Relaxed surfaces of Ca2Au6Sb (P-3)

Miller indices refer to the conventional cell with roughly a = 10.9 Å, c = 5.6 Å. A slab's termination, or an adsorbate's site, needn't be the most stable one. Unless it was free, the lattice is the bulk crystal's, which may come from another functional.

A (0001) slab (72 Au, 24 Ca and 12 Sb atoms), relaxed in r2SCAN:
108
Lattice="10.9407 0 0 0 18.9498 0 0 0 26.2491" pbc="T T F"
Sb 10.906 0.007 7.94
Sb 10.92 6.465 7.998
Sb 5.485 15.645 8.014
Ca 9.23 3.378 8.615
Ca 8.863 15.765 8.605
Ca 3.524 18.625 8.617
Ca 3.61 6.433 8.72
Ca 9.218 9.344 8.683
Ca 3.848 12.575 8.697
Au 6.791 13.543 9.15
Au 1.324 4.49 9.219
Au 8.46 6.313 9.151
Au 1.301 8.531 9.152
Au 3.095 15.455 9.243
Au 6.385 17.897 9.222
Au 8.663 0.452 9.29
Au 1.448 1.77 9.264
Au 0.685 16.768 9.271
Au 6.249 1.788 9.366
Au 3.82 3.188 9.357
Au 6.209 4.75 9.364
Au 6.237 7.924 9.357
Au 3.85 9.606 9.361
Au 6.568 10.799 9.379
Au 1.075 11.237 9.354
Au 9.284 12.409 9.359
Au 0.706 14.007 9.359
Au 10.147 7.752 11.137
Au 7.115 15.743 11.148
Au 10.223 2.069 11.159
Au 10.055 4.878 11.172
Au 1.817 6.54 11.248
Au 4.798 14.144 11.231
Au 4.377 17.189 11.243
Au 9.413 17.323 11.161
Au 1.92 18.564 11.198
Au 4.266 1.066 11.337
Au 7.751 3.299 11.377
Au 10.115 10.495 11.4
Au 2.383 12.82 11.418
Au 9.612 14.544 11.372
Au 4.19 5.101 11.452
Au 4.32 7.828 11.522
Au 7.718 9.129 11.471
Au 4.744 11.358 11.495
Ca 7.109 0.191 12.103
Ca 1.975 3.113 12.096
Ca 1.576 15.661 12.118
Ca 7.142 6.223 12.161
Ca 2.007 9.701 12.177
Ca 7.536 12.453 12.161
Sb 5.428 3.107 12.74
Sb 0.039 12.643 12.755
Sb 10.755 0.01 12.986
Sb 5.656 9.465 13.263
Sb 0.042 6.368 13.509
Sb 5.432 15.782 13.494
Ca 9.269 3.252 14.088
Ca 9.302 9.284 14.146
Ca 3.894 12.764 14.132
Ca 8.875 15.972 14.088
Ca 3.464 18.723 14.073
Ca 3.495 6.362 14.153
Au 1.151 1.647 14.727
Au 8.693 0.346 14.778
Au 1.281 4.374 14.797
Au 3.087 15.604 14.831
Au 0.726 17.066 14.754
Au 6.296 17.93 14.849
Au 8.66 6.176 14.872
Au 1.204 8.409 14.912
Au 6.799 13.881 14.877
Au 3.653 2.935 15.001
Au 1.093 11.236 15.006
Au 0.672 14.281 15.018
Au 6.264 1.723 15.113
Au 6.356 4.597 15.077
Au 6.188 7.406 15.09
Au 3.551 9.861 15.051
Au 6.999 11.101 15.088
Au 9.296 12.681 15.101
Au 10.174 1.551 16.892
Au 10.202 4.725 16.885
Au 1.651 6.287 16.892
Au 10.162 7.687 16.883
Au 4.765 14.417 16.89
Au 7.127 16.016 16.89
Au 4.396 17.188 16.895
Au 9.843 17.626 16.87
Au 1.62 18.819 16.888
Au 4.146 4.985 17.03
Au 4.023 7.705 16.985
Au 7.748 9.023 16.959
Au 10.026 10.528 17.027
Au 4.786 11.656 16.978
Au 2.376 12.97 17.006
Au 4.169 0.943 17.097
Au 7.951 3.161 17.098
Au 9.62 14.882 17.1
Ca 1.861 3.042 17.53
Ca 7.193 0.131 17.566
Ca 7.181 6.097 17.634
Ca 1.946 9.8 17.632
Ca 7.548 12.66 17.644
Ca 1.623 15.849 17.552
Sb 10.926 12.779 18.235
Sb 5.491 3.01 18.251
Sb 5.505 9.468 18.309

A (0001) slab (36 Au, 12 Ca and 6 Sb atoms), relaxed in r2SCAN with the first 27 atoms held:
54
Lattice="10.9407 0 0 -5.4703 9.4749 0 0 0 25.7659" pbc="T T F"
Au 4.468 1.011 11.316
Au -0.748 1.955 11.273
Au 7.831 3.364 11.316
Au -0.725 4.768 11.289
Au 4.111 5.1 11.316
Au 1.704 6.463 11.289
Au -0.978 7.719 11.289
Au 4.151 7.85 11.273
Au -3.404 9.145 11.273
Ca 7.329 0.245 12.177
Ca 2.018 3.006 12.177
Ca 7.064 6.224 12.177
Sb 5.47 3.158 12.641
Sb 0 0 13.125
Sb 0 6.317 13.608
Ca -1.594 3.25 14.073
Ca 3.452 6.469 14.073
Ca -1.858 9.23 14.073
Au 1.359 4.375 14.933
Au -2.361 6.111 14.933
Au 1.002 8.464 14.933
Au 8.874 0.33 14.976
Au 1.319 1.625 14.976
Au 6.449 1.756 14.961
Au 3.767 3.012 14.961
Au 6.195 4.707 14.961
Au 6.218 7.52 14.976
Sb 0 0 7.832
Sb 0 6.317 7.937
Ca -1.487 3.2 8.6
Ca 3.442 6.587 8.6
Ca -1.956 9.162 8.6
Au 8.747 0.353 9.321
Au 1.403 1.724 9.321
Au 6.384 1.809 9.32
Au 3.845 3.042 9.32
Au 1.425 4.444 9.254
Au 6.183 4.624 9.32
Au -2.334 6.019 9.254
Au 6.262 7.398 9.321
Au 0.909 8.487 9.254
Au -0.694 4.786 16.933
Au 1.673 6.481 16.933
Au -0.979 7.683 16.933
Au 4.243 0.938 17.043
Au -0.656 1.61 17.019
Au 8.007 3.205 17.043
Au 4.161 5.332 17.043
Au 4.404 8.102 17.019
Au -3.749 9.238 17.019
Ca 7.222 0.187 17.593
Ca 2.021 3.127 17.593
Ca 7.168 6.161 17.593
Sb 5.47 3.158 18.007

A (11-20) slab (36 Au, 12 Ca and 6 Sb atoms), relaxed in r2SCAN with the first 23 atoms held:
54
Lattice="5.6146 0 0 0 18.9498 0 0 0 25.9607" pbc="T T F"
Ca 0.948 12.481 10.962
Ca 0.948 0.245 11.122
Au 1.836 15.938 11.277
Ca 0.948 6.224 11.386
Au 3.806 13.85 11.621
Au 3.763 11.1 11.661
Au 3.779 1.756 12.002
Au 3.806 17.939 11.978
Au 3.763 7.52 12.233
Au 3.779 4.707 12.255
Sb 0.483 3.158 12.98
Sb 0 9.475 12.98
Sb 5.131 15.792 12.98
Au 1.852 11.43 13.728
Au 1.836 14.243 13.705
Au 1.808 1.011 13.983
Au 1.836 17.194 13.959
Au 1.808 5.1 14.339
Au 1.852 7.85 14.299
Ca 4.667 12.725 14.574
Au 3.779 3.012 14.684
Ca 4.667 18.705 14.839
Ca 4.667 6.469 14.998
Sb 0.009 0.03 7.539
Sb 0.357 12.614 7.519
Au 1.518 2.051 8.356
Au 1.636 4.951 8.541
Au 1.554 10.504 8.597
Au 1.636 7.645 8.693
Au 1.661 14.498 8.898
Au 1.609 17.316 8.89
Ca 4.56 3.368 9.161
Au 3.891 12.461 9.204
Ca 4.539 9.161 9.314
Au 3.817 0.332 9.52
Ca 4.582 15.97 9.527
Au 3.904 6.218 9.724
Au 1.844 3.306 10.699
Au 1.858 9.192 10.97
Au 3.77 9.721 14.976
Au 3.794 15.762 15.473
Au 1.739 12.817 16.244
Ca 1.064 2.899 16.438
Au 1.694 18.673 16.519
Ca 1.019 9.792 16.597
Au 1.728 6.476 16.754
Ca 1.038 15.707 16.782
Au 3.842 1.512 17.107
Au 4.04 4.314 17.082
Au 3.832 11.136 17.313
Au 4.259 13.777 17.267
Au 4.009 8.35 17.365
Au 4.309 17.754 17.427
Sb 5.257 6.256 18.425

A (10-10) slab (36 Au, 12 Ca and 6 Sb atoms), relaxed in r2SCAN with the first 32 atoms held:
54
Lattice="5.6146 0 0 0 10.9407 0 0 0 34.1011" pbc="T T F"
Au 3.806 8.58 11.996
Ca 0.948 7.064 12.11
Sb 5.131 0 12.202
Au 1.836 1.704 12.348
Ca 4.667 3.452 12.354
Au 3.763 6.218 13.405
Au 1.836 9.962 13.604
Au 1.852 4.151 13.735
Au 3.806 1.002 14.35
Au 1.852 7.537 15.03
Ca 4.667 9.082 15.115
Sb 0 5.47 15.36
Ca 0.948 1.858 15.605
Au 3.763 3.404 15.69
Au 1.808 9.939 16.371
Au 3.763 6.789 16.985
Au 3.779 0.978 17.116
Au 1.852 4.723 17.315
Ca 0.948 7.488 18.366
Au 3.779 9.237 18.372
Sb 0.483 0 18.518
Ca 4.667 3.876 18.61
Au 1.808 2.361 18.724
Au 3.806 6.829 19.735
Au 3.779 0.725 20.067
Au 1.836 4.745 20.128
Au 1.808 9.582 20.46
Au 3.806 3.109 21.471
Ca 0.948 1.594 21.585
Sb 5.131 5.47 21.677
Au 1.836 7.174 21.823
Ca 4.667 8.923 21.829
Au 4.605 0.418 7.532
Au 1.768 10.448 7.96
Sb 0.505 5.508 8.956
Ca 1.013 2.102 9.06
Ca 4.705 9.101 9.182
Au 3.952 3.751 9.307
Au 1.833 7.833 9.285
Au 3.81 1.206 10.12
Au 3.958 6.271 10.545
Au 1.835 10.18 10.728
Au 1.736 4.241 11.011
Au 3.882 0.763 22.955
Au 1.888 4.567 23.025
Au 1.726 9.743 23.161
Au 3.785 6.509 23.934
Au 1.851 2.232 24.445
Ca 4.727 3.489 24.422
Au 3.926 9.063 24.799
Sb 0.159 0.143 24.89
Ca 0.989 7.492 24.952
Au 1.987 4.878 25.819
Au 4.85 5.495 26.366

A (21-30) slab (54 Au, 18 Ca and 9 Sb atoms), relaxed in r2SCAN with the first 36 atoms held:
81
Lattice="5.6146 0 0 0 28.9463 0 0 0 27.7896" pbc="T T F"
Au 1.836 12.816 11.601
Au 3.779 22.334 11.956
Au 3.763 8.204 12.079
Ca 0.948 1.265 12.155
Ca 4.667 11.161 12.167
Au 1.836 15.665 12.407
Sb 0.483 20.676 12.375
Au 3.763 25.101 12.465
Au 3.763 28.724 12.581
Au 1.808 18.377 12.953
Au 3.806 2.485 13.061
Au 1.836 4.601 13.117
Au 3.806 13.825 13.461
Ca 0.948 7.828 13.581
Ca 4.667 16.983 13.557
Sb 0 26.879 13.569
Au 1.808 10.986 13.677
Au 3.779 20.21 14.02
Au 1.808 22.326 14.076
Au 3.806 6.434 14.184
Au 1.852 25.034 14.557
Au 3.779 9.146 14.73
Au 1.852 28.657 14.672
Sb 5.131 4.135 14.762
Ca 0.948 13.65 14.97
Ca 4.667 23.546 14.982
Au 1.852 16.607 15.058
Au 1.836 2.478 15.182
Au 3.779 11.996 15.537
Ca 4.667 0.823 15.748
Ca 0.948 19.874 15.736
Au 3.763 26.812 15.661
Au 1.836 5.327 15.988
Sb 0.483 10.338 15.956
Au 3.763 14.763 16.046
Au 3.763 18.386 16.162
Au 0.925 19.527 7.858
Au 3.79 18.9 8.534
Au 1.577 23.451 8.578
Sb 0.339 2.103 8.792
Ca 4.624 21.719 8.797
Au 1.735 26.089 8.974
Au 1.618 28.824 9.469
Au 3.982 24.414 9.747
Ca 4.596 27.359 9.907
Au 1.857 21.131 9.969
Sb 5.581 8.278 10.068
Ca 0.967 17.913 10.142
Au 3.895 1.595 10.426
Au 1.672 3.65 10.511
Au 3.869 16.765 10.639
Au 1.623 6.414 11.042
Au 1.64 10.046 11.135
Sb 5.237 14.467 11.221
Au 3.798 19.468 11.238
Ca 4.594 4.946 11.394
Ca 0.989 23.995 11.408
Au 1.856 27.016 11.554
Au 1.803 7.981 16.537
Au 3.902 21.161 16.615
Au 1.7 23.231 16.714
Ca 4.678 6.734 16.942
Sb 5.546 16.543 17.05
Au 3.786 3.696 17.239
Ca 1.034 26.433 17.249
Au 1.716 0.449 17.379
Au 3.773 9.826 17.526
Au 4 24.955 17.694
Au 1.868 11.892 17.846
Au 1.62 14.572 17.864
Au 3.9 27.685 18.238
Sb 5.245 22.7 18.331
Ca 1.029 3.128 18.413
Ca 4.615 13.137 18.428
Au 4.1 1.377 18.605
Au 1.787 6.053 18.75
Ca 0.902 9.097 19.254
Au 4.704 5.34 19.373
Au 3.707 7.913 19.556
Au 3.679 10.846 20.079
Au 0.759 11.663 20.402
